Relaxed crystal structures

In3GaBi4 (P-43m), relaxed in r2SCAN+rVV10:
{"group": "P-43m", "cell": {"a": 6.377}, "sites": [["In", "3c", 0, 0.5, 0.5], ["Ga", "1b", 0.5, 0.5, 0.5], ["Bi", "4e", 0.2094, 0.2094, 0.2094]]}

Bi2GaO5 (Cmc21), relaxed in r2SCAN+rVV10:
{"group": "Cmc2_1", "cell": {"a": 15.144, "b": 5.527, "c": 5.312}, "sites": [["Bi", "8b", 0.1632, 0.2117, 0.25], ["Ga", "4a", 0, 0.6849, 0.2398], ["O", "4a", 0, 0.6236, 0.5879], ["O", "8b", 0.1009, 0.8402, 0.142], ["O", "8b", 0.2524, -0.0223, 0.4681]]}

Bi2GaS4 (P-4m2), relaxed in r2SCAN+rVV10:
{"group": "P-4m2", "cell": {"a": 4.011, "c": 10.953}, "sites": [["Ga", "1a", 0, 0, 0], ["S", "2g", 0, 0.5, 0.111], ["Bi", "2g", 0, 0.5, 0.3589], ["S", "2g", 0, 0.5, 0.6287]]}

Bi2GaI4 (P-421m), relaxed in r2SCAN+rVV10:
{"group": "P-42_1m", "cell": {"a": 5.737, "c": 15.939}, "sites": [["Bi", "4e", 0.2461, 0.7461, -0.0471], ["Ga", "2c", 0, 0.5, 0.3178], ["I", "4e", 0.2443, 0.7443, 0.2091], ["I", "4e", 0.2411, 0.7411, 0.5966]]}

Ba2GaBi2P2 (Cccm), relaxed in r2SCAN+rVV10:
{"group": "Cccm", "cell": {"a": 6.342, "b": 21.771, "c": 6.262}, "sites": [["Ga", "4a", 0, 0, 0.25], ["P", "8l", 0.21, 0.0571, 0], ["Ba", "8l", 0.714, 0.1044, 0], ["Bi", "8h", 0, 0.2448, 0.25]]}

Ba3GaBi3PF2 (Pma2), relaxed in r2SCAN+rVV10:
{"group": "Pma2", "cell": {"a": 6.41, "b": 6.42, "c": 14.292}, "sites": [["Ga", "2a", 0, 0, 0], ["Bi", "2c", 0.25, 0.2805, 0.0942], ["P", "2c", 0.25, 0.8047, 0.91], ["Ba", "2c", 0.25, 0.7608, 0.2111], ["Ba", "2c", 0.25, 0.2835, 0.8329], ["Ba", "2c", 0.25, 0.2534, 0.4069], ["F", "2a", 0, 0, 0.322], ["F", "2b", 0, 0.5, 0.3192], ["Bi", "2a", 0, 0, 0.6217], ["Bi", "2b", 0, 0.5, 0.6168]]}

Ba4Ga2Bi3P3 (Ama2), relaxed in r2SCAN+rVV10:
{"group": "Ama2", "cell": {"a": 6.394, "b": 6.581, "c": 36.139}, "sites": [["Ga", "4a", 0, 0, 0], ["Ga", "4a", 0, 0, 0.6885], ["P", "4b", 0.25, 0.1865, 0.0404], ["P", "4b", 0.25, 0.8021, 0.9667], ["P", "4b", 0.25, 0.6707, 0.1454], ["Bi", "4b", 0.25, 0.2383, 0.2291], ["Ba", "4b", 0.25, 0.6782, 0.0526], ["Ba", "4b", 0.25, 0.2715, 0.931], ["Ba", "4b", 0.25, 0.1769, 0.1339], ["Ba", "4b", 0.25, 0.7366, 0.2742], ["Bi", "4a", 0, 0, 0.3504], ["Bi", "4a", 0, 0, 0.8543]]}

Bi2GaO5 (C2/c), relaxed in r2SCAN+rVV10:
{"group": "C2/c", "cell": {"a": 6.938, "b": 9.541, "c": 7.629, "beta": 112.99}, "sites": [["Bi", "4e", 0, 0.1581, 0.25], ["Bi", "4b", 0.5, 0, 0.5], ["Ga", "4e", 0, 0.1792, 0.75], ["O", "4e", 0, 0.5965, 0.75], ["O", "8f", 0.1636, 0.0521, 0.9319], ["O", "8f", 0.3699, 0.2109, 0.3708]]}

Bi5Ga2O5F6 (P4/mmm), relaxed in r2SCAN:
{"group": "P4/mmm", "cell": {"a": 3.858, "c": 18.594}, "sites": [["Bi", "1a", 0, 0, 0], ["Bi", "2h", 0.5, 0.5, 0.1233], ["O", "4i", 0, 0.5, 0.1921], ["Bi", "2g", 0, 0, 0.26], ["F", "2h", 0.5, 0.5, 0.2997], ["Ga", "2h", 0.5, 0.5, 0.4067], ["F", "4i", 0, 0.5, 0.3845], ["O", "1d", 0.5, 0.5, 0.5]]}

Bi7Ga2O11 (Aem2), relaxed in r2SCAN:
{"group": "Aem2", "cell": {"a": 5.456, "b": 46.143, "c": 5.439}, "sites": [["O", "4a", 0, 0, 0.48], ["Bi", "8d", 0.2088, 0.0327, 0.2595], ["O", "8d", 0.8807, 0.0528, 0.1241], ["Ga", "8d", 0.6853, 0.0844, 0.2328], ["O", "8d", 0.5979, 0.0752, 0.5526], ["O", "8d", 0.817, 0.1195, 0.1751], ["Bi", "8d", 0.2212, 0.1411, 0.2862], ["O", "8d", 0.9899, 0.1699, 0.5004], ["O", "8d", 0.4841, 0.1712, 0.4867], ["Bi", "8d", 0.7351, 0.1973, 0.2526], ["Bi", "4c", 0.2599, 0.25, 0.2441]]}

Bi7Ga2O11 (Aem2), relaxed in r2SCAN+rVV10:
{"group": "Aem2", "cell": {"a": 5.408, "b": 45.959, "c": 5.39}, "sites": [["O", "4a", 0, 0, 0.48], ["Bi", "8d", 0.2123, 0.0326, 0.2569], ["O", "8d", 0.8774, 0.0526, 0.1259], ["Ga", "8d", 0.6873, 0.0847, 0.2356], ["O", "8d", 0.6044, 0.0759, 0.5611], ["O", "8d", 0.8157, 0.1199, 0.1734], ["Bi", "8d", 0.2245, 0.141, 0.2711], ["O", "8d", 0.9919, 0.1701, 0.4909], ["O", "8d", 0.4883, 0.1709, 0.4814], ["Bi", "8d", 0.7369, 0.1975, 0.2426], ["Bi", "4c", 0.2542, 0.25, 0.237]]}

Y2Bi5Ga2O11 (Aem2), relaxed in r2SCAN:
{"group": "Aem2", "cell": {"a": 5.492, "b": 45.854, "c": 5.304}, "sites": [["O", "4a", 0, 0, 0.48], ["Bi", "8d", 0.2088, 0.0321, 0.268], ["O", "8d", 0.826, 0.0496, 0.1673], ["Ga", "8d", 0.6876, 0.086, 0.238], ["O", "8d", 0.624, 0.0882, 0.586], ["O", "8d", 0.8575, 0.1159, 0.1133], ["Y", "8d", 0.2184, 0.1359, 0.2212], ["O", "8d", 0.9947, 0.1679, 0.4612], ["O", "8d", 0.5052, 0.1608, 0.4618], ["Bi", "8d", 0.7338, 0.1891, 0.2115], ["Bi", "4c", 0.1729, 0.25, 0.1981]]}

Bi5Ga4O11 (Pmc21), relaxed in r2SCAN+rVV10:
{"group": "Pmc2_1", "cell": {"a": 22.015, "b": 5.449, "c": 5.248}, "sites": [["O", "2a", 0, 0.2745, 0.21], ["Ga", "4c", 0.073, 0.1765, 0.3077], ["O", "4c", 0.0941, 0.8772, 0.1486], ["O", "4c", 0.1328, 0.6241, 0.6554], ["Ga", "4c", 0.1529, 0.6808, 0.3091], ["O", "4c", 0.2298, 0.7704, 0.2636], ["Bi", "4c", 0.276, 0.24, 0.3454], ["O", "4c", 0.3355, 0.9988, 0.5695], ["O", "4c", 0.336, 0.494, 0.5648], ["Bi", "4c", 0.3943, 0.7444, 0.3218], ["Bi", "2b", 0.5, 0.2504, 0.3205]]}

Bi7Ga2O11 (Cc), relaxed in r2SCAN+rVV10:
{"group": "Cc", "cell": {"a": 44.756, "b": 5.451, "c": 5.394, "beta": 92.45}, "sites": [["Bi", "4a", 0.1896, 0.2467, 0.32], ["Bi", "4a", 0.1384, 0.7424, 0.3047], ["O", "4a", 0.1098, 0.9965, 0.5422], ["O", "4a", 0.1099, 0.4927, 0.5364], ["Bi", "4a", 0.0809, 0.2355, 0.3129], ["O", "4a", 0.0577, 0.786, 0.2068], ["Ga", "4a", 0.0203, 0.6852, 0.2383], ["O", "4a", 0.0108, 0.6169, 0.5735], ["O", "4a", 0.9912, 0.1154, 0.5677], ["Ga", "4a", 0.9817, 0.1863, 0.226], ["O", "4a", 0.945, 0.3037, 0.1716], ["Bi", "4a", 0.922, 0.7153, 0.2548], ["O", "4a", 0.894, 0.4746, 0.463], ["O", "4a", 0.8897, 0.9689, 0.4317], ["Bi", "4a", 0.8628, 0.2227, 0.2257], ["O", "4a", 0.8309, 0.1085, 0.5296], ["Bi", "4a", 0.7996, 0.772, 0.3275], ["O", "4a", 0.7682, 0.4836, 0.6044], ["O", "4a", 0.7713, 0.9889, 0.6041], ["Bi", "4a", 0.7408, 0.2629, 0.3332]]}
